Relaxed crystal structures

GaAlAsP (R3m), relaxed in r2SCANh:
{"group": "R3m", "cell": {"a": 3.93, "c": 19.257}, "sites": [["Ga", "3a", 0, 0, 0], ["Al", "3a", 0, 0, 0.4956], ["As", "3a", 0, 0, 0.8729], ["P", "3a", 0, 0, 0.3728]]}

Ga8Al7BiAs8P8 (P1), relaxed in r2SCANh:
{"group": "P1", "cell": {"a": 8.9, "b": 10.475, "c": 8.894, "alpha": 104.67, "beta": 72.1, "gamma": 114.9}, "sites": [["Ga", "1a", 0.6254, 0.8752, 0.3754], ["Ga", "1a", 0.2433, 0.7481, 0.7554], ["Ga", "1a", 0.8786, 0.6301, 0.1352], ["Ga", "1a", 0.5018, 0.5032, 0.5069], ["Ga", "1a", 0.1378, 0.3856, 0.8881], ["Ga", "1a", 0.7579, 0.2594, 0.2676], ["Ga", "1a", 0.3691, 0.1275, 0.6271], ["Ga", "1a", 0.0136, 0.0063, 0.0145], ["Bi", "1a", 0.7017, 0.0742, 0.8308], ["Al", "1a", 0.3216, 0.9422, 0.2076], ["Al", "1a", 0.9478, 0.8191, 0.5758], ["Al", "1a", 0.5757, 0.6934, 0.9507], ["Al", "1a", 0.1976, 0.5708, 0.3283], ["Al", "1a", 0.821, 0.4506, 0.7045], ["Al", "1a", 0.4482, 0.3228, 0.079], ["Al", "1a", 0.076, 0.1991, 0.4461], ["As", "1a", 0.8475, 0.9816, 0.5242], ["As", "1a", 0.4293, 0.8398, 0.9415], ["As", "1a", 0.083, 0.7379, 0.3104], ["As", "1a", 0.7079, 0.6177, 0.6804], ["As", "1a", 0.3402, 0.4946, 0.0631], ["As", "1a", 0.9597, 0.3695, 0.4409], ["As", "1a", 0.5658, 0.2575, 0.8012], ["As", "1a", 0.2202, 0.1153, 0.184], ["P", "1a", 0.9323, 0.1961, 1.0253], ["P", "1a", 0.5243, 0.053, 0.3696], ["P", "1a", 0.1443, 0.9276, 0.7458], ["P", "1a", 0.7753, 0.8034, 0.1153], ["P", "1a", 0.3962, 0.6774, 0.495], ["P", "1a", 0.0164, 0.5489, 0.8731], ["P", "1a", 0.6487, 0.4276, 0.2452], ["P", "1a", 0.2669, 0.3039, 0.6195]]}

ScGa7Al8As8P8 (P1), relaxed in r2SCANh:
{"group": "P1", "cell": {"a": 8.833, "b": 10.466, "c": 8.835, "alpha": 104.73, "beta": 72.66, "gamma": 115.04}, "sites": [["Sc", "1a", 0.6223, 0.8734, 0.372], ["Ga", "1a", 0.2477, 0.7477, 0.7556], ["Ga", "1a", 0.878, 0.6238, 0.1231], ["Ga", "1a", 0.4991, 0.4955, 0.5007], ["Ga", "1a", 0.1258, 0.3752, 0.8759], ["Ga", "1a", 0.7503, 0.2545, 0.2489], ["Ga", "1a", 0.3738, 0.127, 0.6263], ["Ga", "1a", 0.0042, 0.002, -0.0062], ["Al", "1a", 0.6958, 0.0678, 0.8211], ["Al", "1a", 0.3173, 0.9433, 0.1923], ["Al", "1a", 0.9484, 0.8161, 0.5693], ["Al", "1a", 0.5718, 0.6898, 0.939], ["Al", "1a", 0.1913, 0.5633, 0.3198], ["Al", "1a", 0.8197, 0.4409, 0.6939], ["Al", "1a", 0.4448, 0.3167, 0.0677], ["Al", "1a", 0.0719, 0.1927, 0.4441], ["As", "1a", 0.8406, 0.9902, 0.5574], ["As", "1a", 0.4584, 0.8616, 0.9262], ["As", "1a", 0.0833, 0.7364, 0.2996], ["As", "1a", 0.7081, 0.6102, 0.6715], ["As", "1a", 0.3328, 0.4874, 0.0506], ["As", "1a", 0.9539, 0.3593, 0.4251], ["As", "1a", 0.5819, 0.2361, 0.7999], ["As", "1a", 0.205, 0.1125, 0.1733], ["P", "1a", 0.8948, 0.1756, 0.9891], ["P", "1a", 0.5139, 0.0607, 0.3615], ["P", "1a", 0.1495, 0.9235, 0.7358], ["P", "1a", 0.7811, 0.7958, 0.0957], ["P", "1a", 0.3812, 0.6614, 0.4962], ["P", "1a", 0.0186, 0.5464, 0.8639], ["P", "1a", 0.6446, 0.4264, 0.2363], ["P", "1a", 0.2689, 0.2988, 0.615]]}

Ga8Al8As8P7N (P1), relaxed in r2SCANh:
{"group": "P1", "cell": {"a": 8.687, "b": 10.28, "c": 8.684, "alpha": 104.67, "beta": 72.55, "gamma": 115}, "sites": [["Ga", "1a", 0.6254, 0.8752, 0.3754], ["Ga", "1a", 0.2533, 0.7493, 0.7509], ["Ga", "1a", 0.8745, 0.6251, 0.1167], ["Ga", "1a", 0.4999, 0.4936, 0.4993], ["Ga", "1a", 0.0971, 0.3469, 0.8843], ["Ga", "1a", 0.7698, 0.2391, 0.2121], ["Ga", "1a", 0.3851, 0.1217, 0.6191], ["Ga", "1a", -0.0128, 0.0181, -0.0074], ["Al", "1a", 0.728, 0.0806, 0.8401], ["Al", "1a", 0.3171, 0.9388, 0.186], ["Al", "1a", 0.9469, 0.8153, 0.563], ["Al", "1a", 0.5634, 0.6862, 0.9411], ["Al", "1a", 0.1956, 0.5632, 0.3146], ["Al", "1a", 0.8209, 0.4364, 0.6843], ["Al", "1a", 0.4462, 0.3141, 0.0633], ["Al", "1a", 0.073, 0.1875, 0.4393], ["As", "1a", 0.8323, 0.9885, 0.5566], ["As", "1a", 0.469, 0.8676, 0.9205], ["As", "1a", 0.0812, 0.7327, 0.2932], ["As", "1a", 0.7085, 0.6093, 0.6722], ["As", "1a", 0.3225, 0.4767, 0.0437], ["As", "1a", 0.9567, 0.3535, 0.4111], ["As", "1a", 0.592, 0.2308, 0.7992], ["As", "1a", 0.2004, 0.109, 0.1649], ["N", "1a", 0.8927, 0.1697, 0.9801], ["P", "1a", 0.5263, 0.0495, 0.3487], ["P", "1a", 0.1438, 0.925, 0.7362], ["P", "1a", 0.7688, 0.8035, 0.1078], ["P", "1a", 0.3955, 0.6709, 0.485], ["P", "1a", 0.0193, 0.5395, 0.858], ["P", "1a", 0.6489, 0.4185, 0.2297], ["P", "1a", 0.266, 0.2913, 0.6167]]}

Ga8Al8SbAs8P7 (P1), relaxed in r2SCANh:
{"group": "P1", "cell": {"a": 8.852, "b": 10.477, "c": 8.851, "alpha": 104.68, "beta": 72.55, "gamma": 115.01}, "sites": [["Ga", "1a", 0.6254, 0.8752, 0.3754], ["Ga", "1a", 0.2484, 0.7508, 0.7501], ["Ga", "1a", 0.8755, 0.6247, 0.1304], ["Ga", "1a", 0.5005, 0.5045, 0.5009], ["Ga", "1a", 0.1422, 0.3923, 0.8703], ["Ga", "1a", 0.7382, 0.2565, 0.274], ["Ga", "1a", 0.3689, 0.1275, 0.6298], ["Ga", "1a", 0.0083, -0.0107, 0.0057], ["Al", "1a", 0.676, 0.0586, 0.807], ["Al", "1a", 0.3219, 0.9429, 0.1984], ["Al", "1a", 0.9436, 0.8173, 0.5725], ["Al", "1a", 0.5737, 0.695, 0.9455], ["Al", "1a", 0.1944, 0.5685, 0.3215], ["Al", "1a", 0.819, 0.4442, 0.6998], ["Al", "1a", 0.4443, 0.3178, 0.072], ["Al", "1a", 0.0678, 0.1937, 0.4469], ["As", "1a", 0.8311, 0.9854, 0.5474], ["As", "1a", 0.4504, 0.8583, 0.9274], ["As", "1a", 0.0821, 0.7386, 0.3042], ["As", "1a", 0.7059, 0.6126, 0.677], ["As", "1a", 0.3374, 0.4921, 0.0538], ["As", "1a", 0.9566, 0.3658, 0.4335], ["As", "1a", 0.576, 0.2391, 0.8009], ["As", "1a", 0.2107, 0.1127, 0.1814], ["Sb", "1a", 0.8934, 0.1753, 0.9908], ["P", "1a", 0.5152, 0.0488, 0.3719], ["P", "1a", 0.1447, 0.9237, 0.7394], ["P", "1a", 0.77, 0.7961, 0.1158], ["P", "1a", 0.3939, 0.6761, 0.4896], ["P", "1a", 0.0196, 0.5546, 0.8658], ["P", "1a", 0.642, 0.427, 0.2429], ["P", "1a", 0.2716, 0.304, 0.6107]]}

InGa8Al7As8P8 (P1), relaxed in r2SCANh:
{"group": "P1", "cell": {"a": 8.831, "b": 10.44, "c": 8.835, "alpha": 104.74, "beta": 72.43, "gamma": 114.97}, "sites": [["Ga", "1a", 0.6254, 0.8752, 0.3754], ["Ga", "1a", 0.247, 0.7493, 0.7535], ["Ga", "1a", 0.8759, 0.6269, 0.1296], ["Ga", "1a", 0.5004, 0.5018, 0.5035], ["Ga", "1a", 0.129, 0.3791, 0.8805], ["Ga", "1a", 0.7523, 0.2537, 0.2576], ["Ga", "1a", 0.3728, 0.1269, 0.6269], ["Ga", "1a", 0.0046, 0.0023, 0.0058], ["In", "1a", 0.6949, 0.0679, 0.8222], ["Al", "1a", 0.319, 0.9414, 0.2009], ["Al", "1a", 0.9463, 0.8172, 0.5718], ["Al", "1a", 0.5706, 0.6908, 0.9475], ["Al", "1a", 0.1955, 0.5681, 0.3234], ["Al", "1a", 0.8202, 0.4459, 0.6978], ["Al", "1a", 0.4454, 0.3192, 0.0738], ["Al", "1a", 0.0729, 0.1948, 0.4445], ["As", "1a", 0.8401, 0.9842, 0.538], ["As", "1a", 0.4437, 0.8512, 0.9344], ["As", "1a", 0.0815, 0.7362, 0.3049], ["As", "1a", 0.7068, 0.6146, 0.6778], ["As", "1a", 0.3332, 0.4887, 0.0563], ["As", "1a", 0.9577, 0.3644, 0.4315], ["As", "1a", 0.5754, 0.2469, 0.8016], ["As", "1a", 0.2118, 0.1129, 0.1784], ["P", "1a", 0.906, 0.1814, 1.001], ["P", "1a", 0.5209, 0.0507, 0.3664], ["P", "1a", 0.1447, 0.9257, 0.7414], ["P", "1a", 0.7711, 0.8004, 0.114], ["P", "1a", 0.395, 0.6759, 0.4915], ["P", "1a", 0.0175, 0.549, 0.8672], ["P", "1a", 0.6456, 0.4256, 0.2415], ["P", "1a", 0.2683, 0.3014, 0.616]]}

Ga7Al8BAs8P8 (P1), relaxed in r2SCANh:
{"group": "P1", "cell": {"a": 8.705, "b": 10.287, "c": 8.704, "alpha": 104.67, "beta": 72.44, "gamma": 114.97}, "sites": [["B", "1a", 0.6235, 0.8746, 0.3756], ["Ga", "1a", 0.2543, 0.7549, 0.7417], ["Ga", "1a", 0.8708, 0.6285, 0.1307], ["Ga", "1a", 0.502, 0.5076, 0.5], ["Ga", "1a", 0.1249, 0.3752, 0.8738], ["Ga", "1a", 0.7513, 0.2427, 0.252], ["Ga", "1a", 0.3778, 0.1215, 0.6236], ["Ga", "1a", -0.0062, -0.0024, 0.011], ["Al", "1a", 0.6937, 0.0624, 0.8114], ["Al", "1a", 0.3259, 0.9391, 0.1981], ["Al", "1a", 0.9366, 0.8179, 0.5677], ["Al", "1a", 0.5679, 0.6951, 0.954], ["Al", "1a", 0.2037, 0.5727, 0.3189], ["Al", "1a", 0.8208, 0.4426, 0.6939], ["Al", "1a", 0.4456, 0.316, 0.0713], ["Al", "1a", 0.0629, 0.1861, 0.4437], ["As", "1a", 0.8082, 0.9744, 0.5307], ["As", "1a", 0.454, 0.861, 0.9241], ["As", "1a", 0.0804, 0.7364, 0.3021], ["As", "1a", 0.7042, 0.6132, 0.6822], ["As", "1a", 0.3306, 0.4844, 0.0497], ["As", "1a", 0.9629, 0.3651, 0.4249], ["As", "1a", 0.5823, 0.2367, 0.8008], ["As", "1a", 0.2102, 0.1091, 0.1781], ["P", "1a", 0.8941, 0.1714, 0.9839], ["P", "1a", 0.5317, 0.0282, 0.3656], ["P", "1a", 0.1355, 0.9251, 0.7408], ["P", "1a", 0.7499, 0.8068, 0.1454], ["P", "1a", 0.4211, 0.6982, 0.4741], ["P", "1a", 0.0215, 0.554, 0.8621], ["P", "1a", 0.6454, 0.4204, 0.241], ["P", "1a", 0.2696, 0.2981, 0.6087]]}

LuGa7Al8As8P8 (P1), relaxed in r2SCANh:
{"group": "P1", "cell": {"a": 8.855, "b": 10.491, "c": 8.857, "alpha": 104.74, "beta": 72.66, "gamma": 115.04}, "sites": [["Lu", "1a", 0.6225, 0.8733, 0.3717], ["Ga", "1a", 0.2469, 0.7464, 0.7572], ["Ga", "1a", 0.8786, 0.6231, 0.1219], ["Ga", "1a", 0.4988, 0.4939, 0.5005], ["Ga", "1a", 0.1259, 0.3752, 0.876], ["Ga", "1a", 0.7499, 0.2558, 0.2485], ["Ga", "1a", 0.3734, 0.1274, 0.6264], ["Ga", "1a", 0.0054, 0.0025, -0.0087], ["Al", "1a", 0.6964, 0.0686, 0.8227], ["Al", "1a", 0.3157, 0.9437, 0.1912], ["Al", "1a", 0.9505, 0.8157, 0.5698], ["Al", "1a", 0.5723, 0.6888, 0.9365], ["Al", "1a", 0.1892, 0.5614, 0.3199], ["Al", "1a", 0.8195, 0.4405, 0.6939], ["Al", "1a", 0.4446, 0.3165, 0.067], ["Al", "1a", 0.0736, 0.1936, 0.4444], ["As", "1a", 0.8471, 0.9931, 0.5627], ["As", "1a", 0.459, 0.8614, 0.9264], ["As", "1a", 0.0835, 0.7361, 0.2992], ["As", "1a", 0.7086, 0.6095, 0.6696], ["As", "1a", 0.3331, 0.4876, 0.0506], ["As", "1a", 0.9523, 0.3579, 0.4251], ["As", "1a", 0.5819, 0.2358, 0.7995], ["As", "1a", 0.2038, 0.1127, 0.1724], ["P", "1a", 0.8949, 0.1763, 0.99], ["P", "1a", 0.5104, 0.0654, 0.3601], ["P", "1a", 0.1518, 0.9231, 0.7351], ["P", "1a", 0.7855, 0.7938, 0.0872], ["P", "1a", 0.3743, 0.6551, 0.4991], ["P", "1a", 0.0181, 0.5452, 0.8642], ["P", "1a", 0.6445, 0.4272, 0.2354], ["P", "1a", 0.2693, 0.299, 0.6159]]}

Ga8Al7BiAs8P8 (P1), relaxed in HSEsol:
{"group": "P1", "cell": {"a": 8.863, "b": 10.424, "c": 8.854, "alpha": 104.68, "beta": 72.04, "gamma": 114.9}, "sites": [["Ga", "1a", 0.6254, 0.8752, 0.3754], ["Ga", "1a", 0.2436, 0.7481, 0.7545], ["Ga", "1a", 0.8792, 0.6305, 0.135], ["Ga", "1a", 0.5021, 0.5029, 0.5062], ["Ga", "1a", 0.1389, 0.386, 0.8876], ["Ga", "1a", 0.7583, 0.2595, 0.2672], ["Ga", "1a", 0.369, 0.127, 0.6262], ["Ga", "1a", 0.0143, 0.0064, 0.0145], ["Bi", "1a", 0.7023, 0.0749, 0.8315], ["Al", "1a", 0.3228, 0.9425, 0.2072], ["Al", "1a", 0.9481, 0.8195, 0.5763], ["Al", "1a", 0.5771, 0.6941, 0.9503], ["Al", "1a", 0.1982, 0.571, 0.328], ["Al", "1a", 0.8216, 0.4507, 0.7047], ["Al", "1a", 0.4489, 0.3229, 0.0788], ["Al", "1a", 0.0762, 0.1995, 0.4463], ["As", "1a", 0.8468, 0.9819, 0.5252], ["As", "1a", 0.43, 0.84, 0.9402], ["As", "1a", 0.0832, 0.7383, 0.3101], ["As", "1a", 0.7079, 0.6171, 0.6796], ["As", "1a", 0.341, 0.4949, 0.0623], ["As", "1a", 0.9598, 0.3697, 0.4403], ["As", "1a", 0.5657, 0.2567, 0.8002], ["As", "1a", 0.2204, 0.1152, 0.1839], ["P", "1a", 0.9337, 0.1966, 1.0251], ["P", "1a", 0.5253, 0.0533, 0.3692], ["P", "1a", 0.1449, 0.9277, 0.7459], ["P", "1a", 0.7764, 0.8039, 0.1154], ["P", "1a", 0.3969, 0.6773, 0.4947], ["P", "1a", 0.0173, 0.5492, 0.8731], ["P", "1a", 0.6496, 0.4278, 0.2448], ["P", "1a", 0.2675, 0.304, 0.6193]]}

Ga8Al8As8P7N (P1), relaxed in HSEsol:
{"group": "P1", "cell": {"a": 8.651, "b": 10.233, "c": 8.647, "alpha": 104.66, "beta": 72.54, "gamma": 114.98}, "sites": [["Ga", "1a", 0.6254, 0.8752, 0.3754], ["Ga", "1a", 0.2531, 0.7491, 0.7511], ["Ga", "1a", 0.8742, 0.625, 0.1164], ["Ga", "1a", 0.5, 0.4934, 0.4995], ["Ga", "1a", 0.0964, 0.3462, 0.8845], ["Ga", "1a", 0.7704, 0.2388, 0.2112], ["Ga", "1a", 0.3855, 0.1216, 0.619], ["Ga", "1a", -0.0131, 0.0185, -0.0076], ["Al", "1a", 0.7287, 0.0809, 0.8406], ["Al", "1a", 0.3172, 0.9389, 0.1862], ["Al", "1a", 0.9475, 0.8156, 0.5631], ["Al", "1a", 0.5632, 0.6861, 0.9417], ["Al", "1a", 0.1959, 0.5632, 0.3151], ["Al", "1a", 0.8213, 0.4365, 0.6842], ["Al", "1a", 0.4466, 0.3142, 0.0638], ["Al", "1a", 0.0737, 0.1875, 0.4395], ["As", "1a", 0.832, 0.9887, 0.5568], ["As", "1a", 0.4693, 0.8678, 0.9202], ["As", "1a", 0.0809, 0.7323, 0.2929], ["As", "1a", 0.7085, 0.6095, 0.6724], ["As", "1a", 0.3219, 0.4763, 0.0436], ["As", "1a", 0.9565, 0.353, 0.4107], ["As", "1a", 0.5921, 0.2305, 0.7993], ["As", "1a", 0.2, 0.1087, 0.1644], ["N", "1a", 0.8935, 0.17, 0.9806], ["P", "1a", 0.5269, 0.0498, 0.3486], ["P", "1a", 0.1441, 0.9252, 0.7367], ["P", "1a", 0.7692, 0.8039, 0.1079], ["P", "1a", 0.3959, 0.671, 0.4855], ["P", "1a", 0.0196, 0.5392, 0.8581], ["P", "1a", 0.6494, 0.4184, 0.2302], ["P", "1a", 0.2663, 0.2914, 0.6176]]}
